Relaxed structures: P63/mmc InSe(0001) on F-43m BN(110)

5 cells of InSe(0001) on 8 of BN(110), with [1-100] along [001]; the film is strained by +3.6% and +1.5% in the plane and −1.6% along its normal. The learned potential PET-MAD placed the film on the substrate, for up to three pairs of terminations. DFT then relaxed up to 6 Å on each side of the interface, with the rest of the substrate held and the rest of the film rigid, and the same atoms of each slab alone.

The strained slab of P63/mmc InSe(0001) alone (30 In and 30 Se atoms), relaxed in r2SCAN+rVV10:
60
Lattice="0 7.2211 0 -10.2122 -3.6106 0 0 0 35.84" pbc="T T F"
Se -8.945 -2.779 6.982
Se -6.903 0.831 6.982
Se -2.818 0.831 6.982
Se -4.86 4.442 6.982
Se -0.775 4.442 6.982
In -8.946 -0.387 8.195
In -4.861 -0.387 8.195
In -6.903 3.223 8.195
In -2.818 3.223 8.195
In -0.776 6.834 8.195
In -8.952 -0.399 10.996
In -4.867 -0.399 10.996
In -6.91 3.212 10.996
In -2.825 3.212 10.996
In -0.782 6.822 10.996
Se -8.953 -2.789 12.204
Se -6.91 0.822 12.204
Se -2.825 0.822 12.204
Se -4.868 4.432 12.204
Se -0.783 4.432 12.204
Se -8.955 -0.405 15.307
Se -4.87 -0.405 15.307
Se -6.912 3.205 15.307
Se -2.828 3.205 15.307
Se -0.785 6.816 15.307
In -8.955 -2.797 16.519
In -6.912 0.814 16.519
In -2.827 0.814 16.519
In -4.87 4.425 16.519
In -0.785 4.425 16.519
In -8.953 -2.797 19.316
In -6.911 0.814 19.316
In -2.826 0.814 19.316
In -4.869 4.424 19.316
In -0.784 4.424 19.316
Se -8.954 -0.406 20.529
Se -4.869 -0.406 20.529
Se -6.911 3.205 20.529
Se -2.826 3.205 20.529
Se -0.784 6.815 20.529
Se -8.954 -2.79 23.632
Se -6.911 0.821 23.632
Se -2.826 0.821 23.632
Se -4.869 4.431 23.632
Se -0.784 4.431 23.632
In -8.954 -0.399 24.843
In -4.869 -0.399 24.843
In -6.911 3.212 24.843
In -2.826 3.212 24.843
In -0.784 6.822 24.843
In -8.947 -0.388 27.646
In -4.862 -0.388 27.646
In -6.905 3.223 27.646
In -2.82 3.223 27.646
In -0.778 6.833 27.646
Se -8.947 -2.781 28.858
Se -6.904 0.83 28.858
Se -2.82 0.83 28.858
Se -4.862 4.44 28.858
Se -0.777 4.44 28.858
